Relaxed structures from a DFT study of the reaction SiMe3(NMe2) → SiMe3* + NMe2* (dissociative adsorption) on bare β-Ga2O3(010)

They can include metastable forms and reference structures, such as a clean host or a free molecule. Learned potentials proposed many of the starting structures, and made any amorphous part.

A slab (C5Ga48H15NO72Si), relaxed in r2SCAN+rVV10 with the first 40 atoms held:
142
Lattice="11.595 0 0 -2.9132 11.8541 0 0 0 25" pbc="T T F"
O 1.456 0.069 6.014
O 7.253 0.069 6.014
O 1.499 3.641 6.036
O 7.296 3.641 6.036
O 4.134 3.983 6
O 9.931 3.983 6
O -1.263 7.878 6
O 4.535 7.878 6
O 1.372 8.219 6.035
O 7.17 8.219 6.035
O 1.416 11.791 6.014
O 7.213 11.791 6.014
Ga 1.415 1.8 6.404
Ga 7.213 1.8 6.404
Ga -0.049 4.481 6.366
Ga 5.748 4.481 6.366
Ga 2.92 7.38 6.366
Ga 8.718 7.38 6.366
Ga 1.456 10.06 6.404
Ga 7.253 10.06 6.404
Ga 4.34 0.983 7.488
Ga 10.137 0.983 7.488
Ga 3.006 4.064 7.471
Ga 8.803 4.064 7.471
Ga -0.135 7.796 7.471
Ga 5.663 7.796 7.471
Ga -1.469 10.877 7.488
Ga 4.329 10.877 7.488
O 0.099 5.854 7.574
O 5.896 5.854 7.574
O 2.772 6.006 7.574
O 8.57 6.006 7.574
O 0.068 2.008 7.723
O 5.866 2.008 7.723
O 2.818 2.07 7.684
O 8.616 2.07 7.684
O 0.053 9.79 7.684
O 5.85 9.79 7.684
O 2.803 9.852 7.723
O 8.6 9.852 7.723
O 4.482 7.786 9.046
O 1.491 0.006 9.087
O 4.287 0.007 9.085
O 10.089 0.009 9.083
O 1.556 3.878 9.127
O 7.361 3.87 9.122
O 4.183 4.062 9.058
O 9.986 4.071 9.059
O -1.313 7.789 9.059
O 1.317 7.985 9.133
O 7.108 7.983 9.12
O 4.375 11.833 9.132
Ga 1.323 1.909 9.242
Ga 7.125 1.886 9.246
Ga 0.007 4.928 9.198
Ga 5.806 4.906 9.186
Ga 2.867 6.938 9.193
Ga 8.662 6.942 9.193
Ga 7.335 9.957 9.244
Ga 1.556 9.957 9.25
Ga 2.998 4.018 10.545
Ga 8.794 4.027 10.541
Ga 5.667 7.832 10.53
Ga 4.319 1.008 10.596
Ga 10.117 1.019 10.588
Ga -0.13 7.854 10.55
Ga -1.453 10.847 10.597
O 0.141 1.87 10.736
O 5.934 1.869 10.742
O 2.765 2.054 10.677
O 8.563 2.064 10.673
O 0.025 5.94 10.712
O 2.809 5.916 10.697
O 5.839 5.917 10.69
O 8.644 5.932 10.707
O 0.101 9.812 10.659
O 5.904 9.817 10.671
O 2.73 10.021 10.746
O 8.515 10.013 10.74
Ga 4.356 10.867 10.71
O 4.395 7.876 12.006
O 1.495 3.862 12.114
O 4.251 3.924 12.083
O 7.291 3.88 12.112
O 10.053 3.922 12.08
O -1.396 7.965 12.078
O 1.36 8.01 12.117
O 7.155 7.988 12.075
O 4.227 0.092 12.225
O 10.018 0.112 12.215
O -1.36 11.778 12.222
Ga 1.311 1.863 12.327
Ga 7.105 1.892 12.329
Ga -0.019 4.957 12.306
Ga 5.769 4.972 12.303
Ga 2.866 6.904 12.29
Ga 8.674 6.933 12.296
Ga 1.624 10 12.344
Ga 7.295 10.002 12.314
O 4.433 11.827 12.325
Ga 5.718 7.751 13.33
Ga 4.361 1.492 13.391
Ga 10.162 1.519 13.377
Ga 2.893 4.143 13.386
Ga 8.694 4.178 13.377
Ga -0.043 7.737 13.388
Ga -1.515 10.378 13.4
O 5.823 9.57 13.637
O 0.186 1.956 13.802
O 5.97 1.987 13.811
O 2.816 2.309 13.78
O 8.619 2.352 13.78
O 2.854 5.872 13.782
O 8.665 5.901 13.785
O -0.014 6.005 13.781
O 5.778 6.025 13.776
O 0.03 9.562 13.803
O 2.72 9.929 13.791
O 8.447 9.943 13.791
Ga 4.332 10.648 13.789
H 4.02 7.6 15.285
H 6.768 11.432 15.346
H 8.66 1.056 15.546
H 7.216 9.182 15.623
H 6.335 0.897 15.709
N 4.717 11.081 15.751
C 8.863 0.046 15.904
H 2.764 8.661 15.887
C 3.73 8.222 16.138
H 2.659 11.223 16.213
C 3.555 11.84 16.297
C 6.731 8.935 16.569
H 6.756 7.847 16.683
Si 4.961 9.495 16.695
H 9.163 0.112 16.954
H 3.592 7.523 16.97
H 6.638 0.249 17.342
H 7.335 9.358 17.376
C 4.599 9.91 18.483
H 3.541 10.091 18.677
H 5.168 10.766 18.854
H 4.899 9.045 19.081

A slab (C5Ga48H15NO72Si), relaxed in r2SCAN+rVV10 with the first 40 atoms held:
142
Lattice="11.595 0 0 -2.9132 11.8541 0 0 0 25" pbc="T T F"
O 1.456 0.069 6.014
O 7.253 0.069 6.014
O 1.499 3.641 6.036
O 7.296 3.641 6.036
O 4.134 3.983 6
O 9.931 3.983 6
O -1.263 7.878 6
O 4.535 7.878 6
O 1.372 8.219 6.035
O 7.17 8.219 6.035
O 1.416 11.791 6.014
O 7.213 11.791 6.014
Ga 1.415 1.8 6.404
Ga 7.213 1.8 6.404
Ga -0.049 4.481 6.366
Ga 5.748 4.481 6.366
Ga 2.92 7.38 6.366
Ga 8.718 7.38 6.366
Ga 1.456 10.06 6.404
Ga 7.253 10.06 6.404
Ga 4.34 0.983 7.488
Ga 10.137 0.983 7.488
Ga 3.006 4.064 7.471
Ga 8.803 4.064 7.471
Ga -0.135 7.796 7.471
Ga 5.663 7.796 7.471
Ga -1.469 10.877 7.488
Ga 4.329 10.877 7.488
O 0.099 5.854 7.574
O 5.896 5.854 7.574
O 2.772 6.006 7.574
O 8.57 6.006 7.574
O 0.068 2.008 7.723
O 5.866 2.008 7.723
O 2.818 2.07 7.684
O 8.616 2.07 7.684
O 0.053 9.79 7.684
O 5.85 9.79 7.684
O 2.803 9.852 7.723
O 8.6 9.852 7.723
O 4.486 7.786 9.049
O 1.491 0.007 9.087
O 4.286 0.004 9.083
O 10.089 0.011 9.084
O 1.556 3.877 9.129
O 7.363 3.871 9.12
O 4.183 4.063 9.057
O 9.986 4.071 9.063
O -1.313 7.789 9.059
O 1.318 7.984 9.133
O 7.111 7.984 9.121
O 4.374 11.835 9.13
Ga 1.323 1.909 9.242
Ga 7.127 1.888 9.239
Ga 0.007 4.929 9.199
Ga 5.806 4.906 9.185
Ga 2.87 6.94 9.192
Ga 8.663 6.94 9.194
Ga 7.335 9.958 9.247
Ga 1.554 9.954 9.251
Ga 2.999 4.019 10.545
Ga 8.793 4.03 10.546
Ga 5.674 7.833 10.535
Ga 4.322 1.002 10.593
Ga 10.119 1.016 10.591
Ga -0.13 7.854 10.551
Ga -1.452 10.849 10.598
O 0.143 1.869 10.737
O 5.929 1.88 10.726
O 2.769 2.052 10.68
O 8.563 2.062 10.675
O 0.022 5.939 10.714
O 2.81 5.917 10.695
O 5.843 5.916 10.687
O 8.65 5.936 10.712
O 0.1 9.811 10.657
O 5.904 9.818 10.666
O 2.73 10.023 10.747
O 8.515 10.019 10.745
Ga 4.359 10.863 10.704
O 4.399 7.879 12.007
O 1.499 3.869 12.111
O 4.251 3.931 12.081
O 7.309 3.885 12.103
O 10.056 3.907 12.089
O -1.393 7.965 12.084
O 1.364 8.011 12.114
O 7.154 7.992 12.081
O 4.241 0.092 12.231
O 10.02 0.118 12.221
O -1.35 11.779 12.225
Ga 1.317 1.866 12.328
Ga 7.108 1.901 12.303
Ga -0.021 4.954 12.308
Ga 5.777 4.97 12.3
Ga 2.871 6.906 12.286
Ga 8.671 6.935 12.304
Ga 7.303 10.006 12.328
O 4.426 11.839 12.312
Ga 1.637 9.996 12.352
Ga 5.711 7.762 13.341
Ga 4.36 1.523 13.365
Ga 10.167 1.535 13.375
Ga 2.892 4.156 13.385
Ga 8.698 4.169 13.389
Ga -0.037 7.735 13.386
Ga -1.502 10.374 13.399
O 5.828 9.594 13.626
O 0.193 1.967 13.8
O 5.963 2.041 13.765
O 2.814 2.321 13.782
O 8.62 2.343 13.811
O 2.863 5.885 13.787
O 8.681 5.894 13.788
O -0.001 6.003 13.782
O 5.798 6.027 13.764
O 0.051 9.563 13.803
O 2.755 9.896 13.789
O 8.467 9.925 13.795
Ga 4.342 10.681 13.782
H 3.998 7.907 15.181
H 9.33 0.461 15.419
H 7.232 1.426 15.617
H 6.703 10.566 15.573
N 4.667 11.192 15.75
H 5.65 8.1 15.9
H 1.756 9.963 15.936
H 5.803 0.469 15.996
C 6.126 11.406 15.955
C 4.573 8.155 16.079
C 6.868 0.574 16.186
H 4.34 7.364 16.798
Si 4.051 9.788 16.796
C 2.206 9.907 16.93
H 6.343 11.586 17.01
H 7.029 0.74 17.256
H 1.844 8.995 17.414
H 1.875 10.753 17.536
H 5.916 9.751 18.461
C 4.85 9.983 18.474
H 4.72 10.976 18.908
H 4.371 9.271 19.152

A slab (C5Ga48H15NO72Si), relaxed in r2SCAN+rVV10 with the first 40 atoms held:
142
Lattice="11.595 0 0 -2.9132 11.8541 0 0 0 25" pbc="T T F"
O 1.456 0.069 6.014
O 7.253 0.069 6.014
O 1.499 3.641 6.036
O 7.296 3.641 6.036
O 4.134 3.983 6
O 9.931 3.983 6
O -1.263 7.878 6
O 4.535 7.878 6
O 1.372 8.219 6.035
O 7.17 8.219 6.035
O 1.416 11.791 6.014
O 7.213 11.791 6.014
Ga 1.415 1.8 6.404
Ga 7.213 1.8 6.404
Ga -0.049 4.481 6.366
Ga 5.748 4.481 6.366
Ga 2.92 7.38 6.366
Ga 8.718 7.38 6.366
Ga 1.456 10.06 6.404
Ga 7.253 10.06 6.404
Ga 4.34 0.983 7.488
Ga 10.137 0.983 7.488
Ga 3.006 4.064 7.471
Ga 8.803 4.064 7.471
Ga -0.135 7.796 7.471
Ga 5.663 7.796 7.471
Ga -1.469 10.877 7.488
Ga 4.329 10.877 7.488
O 0.099 5.854 7.574
O 5.896 5.854 7.574
O 2.772 6.006 7.574
O 8.57 6.006 7.574
O 0.068 2.008 7.723
O 5.866 2.008 7.723
O 2.818 2.07 7.684
O 8.616 2.07 7.684
O 0.053 9.79 7.684
O 5.85 9.79 7.684
O 2.803 9.852 7.723
O 8.6 9.852 7.723
O 4.482 7.789 9.043
O 1.494 0 9.091
O 4.287 0.013 9.095
O 10.089 0.008 9.081
O 1.555 3.873 9.127
O 7.358 3.87 9.123
O 4.181 4.063 9.056
O 9.983 4.069 9.06
O -1.317 7.793 9.061
O 1.307 7.985 9.125
O 7.109 7.987 9.122
O 4.375 11.835 9.131
Ga 1.326 1.905 9.244
Ga 7.123 1.887 9.247
Ga 0.005 4.922 9.195
Ga 5.803 4.907 9.186
Ga 2.863 6.945 9.189
Ga 8.66 6.94 9.194
Ga 1.55 9.96 9.233
Ga 7.338 9.958 9.247
Ga 2.995 4.023 10.543
Ga 8.79 4.025 10.543
Ga 5.664 7.836 10.529
Ga 4.319 1.01 10.617
Ga 10.115 1.019 10.585
Ga -0.133 7.84 10.551
Ga -1.454 10.85 10.606
O 0.146 1.857 10.74
O 5.934 1.867 10.742
O 2.764 2.049 10.683
O 8.561 2.063 10.67
O 0.01 5.928 10.712
O 2.796 5.922 10.689
O 5.848 5.925 10.684
O 8.642 5.932 10.711
O 0.107 9.81 10.671
O 5.901 9.823 10.676
O 2.74 9.997 10.714
O 8.513 10.019 10.747
Ga 4.353 10.869 10.706
O 4.388 7.871 12
O 1.5 3.862 12.109
O 7.288 3.881 12.114
O 10.052 3.906 12.084
O 4.25 3.959 12.06
O -1.407 7.969 12.079
O 1.331 7.983 12.099
O 7.142 7.999 12.082
O 4.24 0.056 12.23
O 10.001 0.121 12.215
O -1.351 11.762 12.24
Ga 1.329 1.859 12.331
Ga 7.08 1.897 12.335
Ga -0.018 4.944 12.307
Ga 5.77 4.984 12.299
Ga 2.86 6.897 12.29
Ga 8.66 6.939 12.297
Ga 1.606 9.96 12.272
Ga 7.28 10.014 12.323
O 4.402 11.819 12.334
Ga 5.703 7.759 13.331
Ga 10.164 1.547 13.356
Ga 2.911 4.136 13.374
Ga 8.691 4.176 13.378
Ga -0.061 7.721 13.394
Ga -1.537 10.346 13.402
Ga 4.343 1.381 13.493
O 5.793 9.583 13.654
O 2.708 9.814 13.718
O 0.191 1.959 13.797
O 5.949 1.983 13.807
O 2.823 2.302 13.757
O 8.615 2.35 13.786
O 2.846 5.868 13.783
O 8.664 5.9 13.781
O -0.023 5.99 13.783
O 5.78 6.034 13.776
O 0.004 9.533 13.844
O 8.423 9.933 13.798
Ga 4.281 10.623 13.773
H 1.28 11.388 14.767
H 7.153 1.293 15.579
H 8.788 0.636 15.711
H 2.538 8.459 15.666
H 4.717 1.015 15.755
N 4.353 11.034 15.815
C 1.437 11.838 15.757
H 6.297 10.186 15.956
C 7.768 0.553 16.091
H 4.984 9.046 16.263
H 0.483 11.823 16.288
C 5.32 10.07 16.423
C 2.293 8.946 16.61
Si 2.708 10.752 16.598
H 1.213 8.847 16.752
H 7.801 0.74 17.167
H 2.782 8.422 17.434
H 5.4 10.257 17.498
H 5.826 0.592 18.44
C 2.835 11.361 18.364
H 3.663 10.917 18.919
H 1.915 11.066 18.878

A slab (C5Ga48H15NO72Si), relaxed in r2SCAN+rVV10 with the first 40 atoms held:
142
Lattice="11.595 0 0 -2.9132 11.8541 0 0 0 25" pbc="T T F"
O 1.456 0.069 6.014
O 7.253 0.069 6.014
O 1.499 3.641 6.036
O 7.296 3.641 6.036
O 4.134 3.983 6
O 9.931 3.983 6
O -1.263 7.878 6.001
O 4.535 7.878 6.001
O 1.372 8.219 6.035
O 7.17 8.219 6.035
O 1.416 11.791 6.014
O 7.213 11.791 6.014
Ga 1.415 1.8 6.404
Ga 7.212 1.8 6.404
Ga -0.049 4.481 6.366
Ga 5.748 4.481 6.366
Ga 2.92 7.38 6.366
Ga 8.718 7.38 6.366
Ga 1.456 10.06 6.404
Ga 7.253 10.06 6.404
Ga 4.34 0.983 7.488
Ga 10.137 0.983 7.488
Ga 3.006 4.064 7.47
Ga 8.803 4.064 7.47
Ga -0.135 7.796 7.471
Ga 5.663 7.796 7.471
Ga -1.469 10.877 7.488
Ga 4.329 10.877 7.488
O 0.099 5.854 7.574
O 5.896 5.854 7.574
O 2.772 6.006 7.574
O 8.57 6.006 7.574
O 0.068 2.008 7.723
O 5.866 2.008 7.723
O 2.818 2.07 7.684
O 8.616 2.07 7.684
O 0.053 9.79 7.684
O 5.85 9.79 7.684
O 2.803 9.852 7.722
O 8.6 9.852 7.722
O 4.485 7.786 9.047
O 1.491 0.006 9.087
O 4.286 0.005 9.084
O 10.09 0.01 9.084
O 1.557 3.877 9.128
O 7.364 3.871 9.12
O 4.183 4.062 9.057
O 9.987 4.071 9.061
O -1.314 7.788 9.059
O 1.317 7.984 9.132
O 7.111 7.983 9.121
O 4.375 11.834 9.13
Ga 1.324 1.909 9.241
Ga 7.128 1.887 9.24
Ga 0.008 4.928 9.198
Ga 5.807 4.905 9.184
Ga 2.869 6.94 9.191
Ga 8.662 6.939 9.194
Ga 7.335 9.958 9.247
Ga 1.554 9.955 9.25
Ga 3 4.02 10.545
Ga 8.796 4.03 10.545
Ga 5.672 7.832 10.534
Ga -0.132 7.853 10.55
Ga 4.321 1.002 10.595
Ga 10.119 1.017 10.591
Ga -1.452 10.848 10.598
O 0.142 1.87 10.735
O 5.929 1.878 10.727
O 2.768 2.052 10.682
O 8.564 2.063 10.673
O 0.023 5.939 10.713
O 2.809 5.918 10.695
O 5.845 5.916 10.687
O 8.648 5.935 10.712
O 0.099 9.81 10.656
O 5.904 9.817 10.666
O 2.73 10.023 10.746
O 8.515 10.018 10.744
Ga 4.358 10.863 10.704
O 4.399 7.879 12.006
O 1.499 3.869 12.112
O 4.25 3.933 12.08
O 7.307 3.882 12.106
O 10.056 3.909 12.088
O -1.393 7.963 12.082
O 1.363 8.011 12.114
O 7.155 7.993 12.084
O 4.24 0.09 12.231
O 10.02 0.116 12.22
O -1.351 11.781 12.223
Ga 1.315 1.868 12.323
Ga 7.104 1.901 12.304
Ga -0.021 4.955 12.308
Ga 5.777 4.971 12.3
Ga 2.871 6.906 12.287
Ga 8.672 6.933 12.305
Ga 7.304 10.004 12.328
O 4.427 11.84 12.313
Ga 1.637 9.995 12.351
Ga 5.711 7.762 13.341
Ga 4.357 1.517 13.371
Ga 10.167 1.528 13.378
Ga 2.894 4.156 13.386
Ga 8.698 4.167 13.389
Ga -0.038 7.736 13.386
Ga -1.503 10.38 13.402
O 5.826 9.593 13.629
O 0.193 1.964 13.798
O 5.96 2.037 13.768
O 2.815 2.322 13.785
O 8.622 2.341 13.813
O 2.861 5.885 13.787
O 8.68 5.892 13.788
O -0.001 6.005 13.782
O 5.796 6.028 13.764
O 0.049 9.565 13.801
O 2.757 9.895 13.785
O 8.466 9.929 13.796
Ga 4.342 10.683 13.786
H 3.989 7.894 15.199
H 9.338 0.455 15.458
H 7.25 1.432 15.618
H 6.692 10.553 15.573
N 4.66 11.194 15.754
H 5.634 8.111 15.924
H 1.74 9.988 15.895
H 5.81 0.493 15.999
C 6.122 11.39 15.971
C 4.556 8.16 16.098
C 6.876 0.585 16.188
H 4.326 7.378 16.827
Si 4.019 9.797 16.796
C 2.173 9.924 16.896
H 6.335 11.542 17.031
H 7.041 0.75 17.257
H 1.797 9.009 17.365
H 1.835 10.766 17.503
H 5.844 9.745 18.509
C 4.782 9.998 18.49
H 4.659 10.997 18.911
H 4.272 9.302 19.162

A slab (C5Ga48H15NO72Si), relaxed in r2SCAN+rVV10 with the first 40 atoms held:
142
Lattice="11.595 0 0 -2.9132 11.8541 0 0 0 25" pbc="T T F"
O 1.456 0.069 6.014
O 7.253 0.069 6.014
O 1.499 3.641 6.036
O 7.296 3.641 6.036
O 4.134 3.983 6
O 9.931 3.983 6
O -1.263 7.878 6.001
O 4.535 7.878 6.001
O 1.372 8.219 6.035
O 7.17 8.219 6.035
O 1.416 11.791 6.014
O 7.213 11.791 6.014
Ga 1.415 1.8 6.404
Ga 7.213 1.8 6.404
Ga -0.049 4.481 6.366
Ga 5.748 4.481 6.366
Ga 2.92 7.38 6.366
Ga 8.718 7.38 6.366
Ga 1.456 10.06 6.404
Ga 7.253 10.06 6.404
Ga 4.34 0.983 7.488
Ga 10.137 0.983 7.488
Ga 3.006 4.064 7.471
Ga 8.803 4.064 7.471
Ga -0.135 7.796 7.471
Ga 5.663 7.796 7.471
Ga -1.469 10.877 7.488
Ga 4.329 10.877 7.488
O 0.099 5.854 7.574
O 5.896 5.854 7.574
O 2.772 6.006 7.574
O 8.57 6.006 7.574
O 0.068 2.008 7.723
O 5.866 2.008 7.723
O 2.818 2.07 7.684
O 8.616 2.07 7.684
O 0.053 9.79 7.684
O 5.85 9.79 7.684
O 2.803 9.852 7.723
O 8.6 9.852 7.723
O 4.189 4.077 9.043
O 9.989 4.084 9.046
O -1.329 7.805 9.035
O 4.463 7.782 9.048
O 1.495 0.01 9.082
O 10.091 0.024 9.114
O 1.544 3.877 9.147
O 7.364 3.876 9.103
O 7.088 7.985 9.103
O 1.386 11.847 9.089
O 4.369 11.821 9.134
Ga 7.135 1.881 9.245
Ga 0.005 4.935 9.202
Ga 5.815 4.909 9.183
Ga 2.86 6.911 9.206
Ga 8.642 6.957 9.177
O 1.324 7.992 9.159
Ga 7.33 9.974 9.235
Ga 1.309 1.908 9.275
Ga 1.574 9.955 9.256
Ga 3.022 3.975 10.529
Ga 8.787 4.038 10.516
Ga 5.658 7.822 10.522
Ga -0.169 7.873 10.51
Ga 4.319 1.012 10.592
O 2.794 2.063 10.613
Ga -1.45 10.865 10.587
Ga 10.083 1.003 10.673
O 5.929 1.874 10.732
O 8.55 2.064 10.652
O 2.802 5.877 10.713
O 5.8 5.911 10.694
O 0.068 5.983 10.699
O 8.639 5.958 10.684
O 0.109 9.812 10.671
O 5.905 9.788 10.662
O 8.55 9.967 10.71
Ga 4.38 10.86 10.71
O 0.117 1.838 10.774
O 2.743 10.027 10.788
O 10.041 4.007 11.999
O 4.404 7.874 12.021
O 4.208 3.892 12.11
O 7.265 3.913 12.058
O -1.349 7.955 12.073
O 7.166 7.956 12.064
O 4.242 0.084 12.244
O 1.389 3.797 12.196
O 1.489 8.073 12.238
O -1.364 11.823 12.207
O 7.07 11.837 12.232
Ga 7.088 1.933 12.32
Ga 5.739 4.949 12.304
Ga -0.045 4.996 12.292
Ga 2.909 6.856 12.3
Ga 8.705 6.918 12.292
Ga 7.355 9.926 12.282
Ga 1.628 10.037 12.337
O 4.391 11.829 12.308
Ga 1.044 1.854 12.478
Ga 8.714 4.157 13.316
Ga 5.736 7.712 13.332
Ga 4.288 1.519 13.398
Ga 2.823 4.099 13.395
Ga 0.007 7.762 13.371
Ga -1.472 10.43 13.366
O 8.568 2.357 13.602
O 5.869 9.506 13.676
O 0.127 9.654 13.703
O 8.558 9.791 13.728
Ga 9.889 1.082 13.755
O 5.912 1.987 13.792
O 2.717 2.272 13.822
O 2.841 5.832 13.794
O 8.668 5.876 13.767
O -0.005 6.032 13.771
O 5.754 5.994 13.782
O -0.058 1.729 13.929
Ga 4.674 10.868 13.861
O 2.901 10.116 14.014
N 8.764 0.072 15.107
H 1.745 7.36 15.141
H 7.344 10.423 15.319
H 7.296 1.575 15.457
Si 2.337 9.777 15.575
H 0.517 11.484 15.571
C 1.415 8.167 15.81
H 0.327 8.267 15.787
C 6.82 11.15 15.931
C 8.075 1.044 15.998
H 4.971 0.312 16.129
C 1.409 11.284 16.17
H 4.477 8.714 16.3
H 10.458 0.001 16.353
H 8.797 1.765 16.392
C 3.851 9.544 16.641
H 4.473 10.431 16.718
H 1.654 7.792 16.81
H 6.326 10.646 16.763
H 7.645 0.513 16.853
H 1.08 11.175 17.207
H 3.522 9.303 17.656

A slab (C5Ga48H15NO72Si), relaxed in r2SCAN+rVV10 with the first 40 atoms held:
142
Lattice="11.595 0 0 -2.9132 11.8541 0 0 0 25" pbc="T T F"
O 1.456 0.069 6.014
O 7.253 0.069 6.014
O 1.499 3.641 6.036
O 7.296 3.641 6.036
O 4.134 3.983 6
O 9.931 3.983 6
O -1.263 7.878 6.001
O 4.535 7.878 6.001
O 1.372 8.219 6.035
O 7.17 8.219 6.035
O 1.416 11.791 6.014
O 7.213 11.791 6.014
Ga 1.415 1.8 6.404
Ga 7.213 1.8 6.404
Ga -0.049 4.481 6.366
Ga 5.748 4.481 6.366
Ga 2.92 7.38 6.366
Ga 8.718 7.38 6.366
Ga 1.456 10.06 6.404
Ga 7.253 10.06 6.404
Ga 4.34 0.983 7.488
Ga 10.137 0.983 7.488
Ga 3.006 4.064 7.471
Ga 8.803 4.064 7.471
Ga -0.135 7.796 7.471
Ga 5.663 7.796 7.471
Ga -1.469 10.877 7.488
Ga 4.329 10.877 7.488
O 0.099 5.854 7.574
O 5.896 5.854 7.574
O 2.772 6.006 7.574
O 8.57 6.006 7.574
O 0.068 2.008 7.723
O 5.866 2.008 7.723
O 2.818 2.07 7.684
O 8.616 2.07 7.684
O 0.053 9.79 7.684
O 5.85 9.79 7.684
O 2.803 9.852 7.723
O 8.6 9.852 7.723
O 4.19 4.077 9.043
O 9.989 4.084 9.046
O -1.329 7.804 9.035
O 4.463 7.782 9.048
O 1.495 0.01 9.082
O 10.091 0.024 9.114
O 1.544 3.877 9.146
O 7.365 3.876 9.103
O 7.089 7.985 9.103
O 1.386 11.846 9.089
O 4.369 11.821 9.134
Ga 7.135 1.881 9.244
Ga 0.006 4.935 9.202
Ga 5.815 4.909 9.183
Ga 2.86 6.912 9.205
Ga 8.643 6.956 9.177
O 1.324 7.992 9.159
Ga 7.33 9.973 9.236
Ga 1.31 1.908 9.275
Ga 1.574 9.955 9.256
Ga 3.023 3.975 10.528
Ga 8.786 4.038 10.517
Ga 5.658 7.821 10.522
Ga -0.169 7.873 10.511
Ga 4.319 1.012 10.592
O 2.794 2.063 10.613
Ga -1.45 10.865 10.587
Ga 10.084 1.002 10.672
O 5.929 1.874 10.731
O 8.551 2.064 10.651
O 2.803 5.878 10.712
O 5.8 5.911 10.694
O 0.069 5.983 10.699
O 8.64 5.958 10.685
O 0.109 9.811 10.671
O 5.906 9.787 10.662
O 8.55 9.966 10.711
Ga 4.38 10.859 10.71
O 0.117 1.839 10.773
O 2.743 10.027 10.788
O 10.042 4.008 11.999
O 4.404 7.875 12.022
O 4.208 3.893 12.109
O 7.266 3.913 12.057
O -1.349 7.954 12.074
O 7.168 7.955 12.066
O 4.243 0.083 12.244
O 1.391 3.798 12.195
O 1.489 8.073 12.237
O -1.363 11.823 12.207
O 7.071 11.836 12.231
Ga 7.089 1.932 12.318
Ga 5.74 4.949 12.304
Ga -0.044 4.997 12.292
Ga 2.91 6.856 12.299
Ga 8.705 6.915 12.296
Ga 7.356 9.925 12.283
Ga 1.63 10.037 12.337
O 4.392 11.828 12.307
Ga 1.046 1.855 12.477
Ga 8.715 4.154 13.316
Ga 5.737 7.713 13.332
Ga 4.288 1.519 13.397
Ga 2.824 4.1 13.395
Ga 0.007 7.762 13.371
Ga -1.471 10.431 13.366
O 8.569 2.355 13.598
O 5.871 9.506 13.679
O 0.128 9.654 13.704
O 8.559 9.791 13.729
Ga 9.891 1.083 13.753
O 5.912 1.99 13.789
O 2.717 2.273 13.821
O 2.841 5.833 13.794
O 8.67 5.872 13.771
O -0.005 6.032 13.772
O 5.753 5.995 13.782
O -0.056 1.729 13.928
Ga 4.676 10.869 13.861
O 2.903 10.114 14.012
N 8.765 0.077 15.104
H 1.739 7.365 15.141
H 7.352 10.436 15.32
H 7.278 1.562 15.452
Si 2.339 9.78 15.573
H 0.522 11.49 15.567
C 1.416 8.172 15.813
H 0.328 8.274 15.798
C 6.821 11.16 15.931
C 8.074 1.054 15.99
H 4.981 0.318 16.111
C 1.416 11.293 16.164
H 4.476 8.717 16.301
H 10.453 0.014 16.358
H 8.786 1.799 16.356
C 3.853 9.549 16.639
H 4.477 10.434 16.717
H 1.662 7.795 16.811
H 6.328 10.65 16.76
H 7.669 0.531 16.861
H 1.092 11.194 17.203
H 3.522 9.31 17.654
